Relaxed structures: Pm-3m YPd3(100) on Fm-3m NiO(100)

2 cells of YPd3(100) on 2 of NiO(100), with [01-1] along [01-1]; the film is strained by +1.7% and +1.5% in the plane and −1.7% along its normal. The learned potential PET-MAD placed the film on the substrate, for up to three pairs of terminations. DFT then relaxed up to 6 Å on each side of the interface, with the rest of the substrate held and the rest of the film rigid, and the same atoms of each slab alone.

The interface (36 Ni, 36 O, 18 Pd and 6 Y atoms), relaxed in r2SCAN+rVV10:
96
Lattice="0 5.8625 0 -5.8727 0 0 0 0 43.2" pbc="T T F"
O -4.407 1.442 7.038
O -1.47 1.442 7.038
O -4.407 4.373 7.038
O -1.471 4.373 7.038
Ni -2.939 5.839 7.05
Ni -0.003 5.839 7.05
Ni -2.939 2.907 7.053
Ni -0.003 2.907 7.053
Ni -4.407 1.441 9.149
Ni -1.471 1.441 9.149
Ni -4.407 4.372 9.149
Ni -1.471 4.372 9.149
O -2.939 2.906 9.17
O -0.003 2.906 9.17
O -2.938 5.838 9.167
O -0.002 5.838 9.167
O -4.405 1.441 11.27
O -1.469 1.441 11.27
Ni -2.937 2.906 11.252
Ni -0.001 2.906 11.252
O -4.406 4.372 11.27
O -1.469 4.372 11.27
Ni -2.938 5.838 11.251
Ni -0.001 5.838 11.251
Ni -4.404 1.44 13.361
Ni -1.468 1.44 13.361
O -2.936 2.906 13.361
O 0 2.906 13.361
Ni -4.404 4.371 13.361
Ni -1.468 4.371 13.361
O -2.936 5.837 13.361
O 0 5.837 13.361
O -4.404 1.445 15.436
O -1.468 1.445 15.436
Ni -2.936 2.911 15.436
Ni 0 2.911 15.436
O -4.404 4.376 15.436
O -1.468 4.376 15.436
Ni -2.936 5.842 15.436
Ni 0 5.842 15.436
Ni -4.404 1.45 17.511
Ni -1.468 1.45 17.511
O -2.936 2.916 17.511
O 0 2.916 17.511
Ni -4.404 4.382 17.511
Ni -1.468 4.382 17.511
O -2.936 5.847 17.511
O 0 5.847 17.511
O -4.403 1.451 19.599
O -1.467 1.451 19.599
Ni -5.871 2.917 19.607
Ni -2.935 2.917 19.608
O -4.403 4.382 19.599
O -1.467 4.382 19.599
Ni -5.871 5.848 19.608
Ni -2.935 5.848 19.607
Ni -4.402 1.456 21.692
Ni -1.466 1.456 21.692
O -5.871 2.919 21.705
O -2.934 2.92 21.703
Ni -4.402 4.387 21.692
Ni -1.466 4.387 21.692
O -5.87 5.851 21.703
O -2.934 5.85 21.705
O -4.401 1.463 23.719
O -1.467 1.464 23.719
O -4.402 4.394 23.719
O -1.464 4.394 23.719
Ni -5.87 2.928 23.81
Ni -2.934 2.927 23.841
Ni -5.87 5.859 23.84
Ni -2.934 5.859 23.81
Pd -4.401 1.447 26.052
Pd -1.458 1.436 26.051
Pd -4.405 4.378 26.052
Pd -1.475 4.367 26.051
Y -5.871 2.913 28.005
Y -2.935 5.844 28.005
Pd -2.935 2.913 28.054
Pd -5.871 5.844 28.054
Pd -4.402 1.448 30.036
Pd -1.466 1.447 30.036
Pd -4.403 4.378 30.036
Pd -1.466 4.379 30.036
Pd -2.933 2.913 32.017
Y 0 2.911 32.009
Pd -5.87 5.844 32.017
Y -2.936 5.843 32.009
Pd -4.401 1.448 34.047
Pd -1.463 1.447 34.047
Pd -4.4 4.378 34.047
Pd -1.464 4.38 34.047
Pd -2.932 2.913 35.851
Pd -5.869 5.844 35.851
Y -5.867 2.915 36.087
Y -2.931 5.847 36.087

The strained slab of Pm-3m YPd3(100) alone (18 Pd and 6 Y atoms), relaxed in r2SCAN+rVV10:
24
Lattice="0 5.8625 0 -5.8727 0 0 0 0 23.04" pbc="T T F"
Pd -4.402 1.448 6.532
Pd -1.466 1.448 6.533
Pd -4.402 4.379 6.533
Pd -1.466 4.379 6.532
Y -5.87 2.913 8.437
Y -2.934 5.844 8.437
Pd -2.934 2.913 8.483
Pd -5.87 5.845 8.483
Pd -4.402 1.448 10.464
Pd -1.466 1.447 10.464
Pd -4.402 4.378 10.464
Pd -1.466 4.379 10.464
Y -5.871 2.912 12.431
Pd -2.933 2.913 12.439
Pd -5.869 5.844 12.439
Y -2.935 5.843 12.431
Pd -4.4 1.448 14.469
Pd -1.462 1.447 14.47
Pd -4.399 4.379 14.47
Pd -1.464 4.38 14.469
Pd -2.931 2.913 16.273
Pd -5.868 5.844 16.273
Y -5.866 2.916 16.509
Y -2.93 5.847 16.509

The strained slab of Pm-3m YPd3(100) alone (18 Pd and 6 Y atoms), relaxed in r2SCAN+rVV10:
24
Lattice="0 5.8625 0 -5.8727 0 0 0 0 23.04" pbc="T T F"
Y -1.462 1.446 6.606
Y -4.399 4.376 6.606
Pd -4.399 1.445 6.765
Pd -1.463 4.376 6.764
Pd -5.867 2.911 8.58
Pd -2.931 2.911 8.58
Pd -5.867 5.842 8.58
Pd -2.931 5.842 8.58
Pd -4.399 1.445 10.594
Y -1.462 1.445 10.612
Y -4.399 4.377 10.611
Pd -1.462 4.376 10.594
Pd -5.867 2.91 12.575
Pd -2.93 2.911 12.575
Pd -5.867 5.842 12.575
Pd -2.93 5.841 12.575
Pd -4.398 1.446 14.57
Y -1.46 1.446 14.61
Y -4.397 4.377 14.61
Pd -1.462 4.378 14.57
Pd -5.867 2.913 16.508
Pd -2.929 2.913 16.509
Pd -5.865 5.844 16.509
Pd -2.93 5.844 16.508
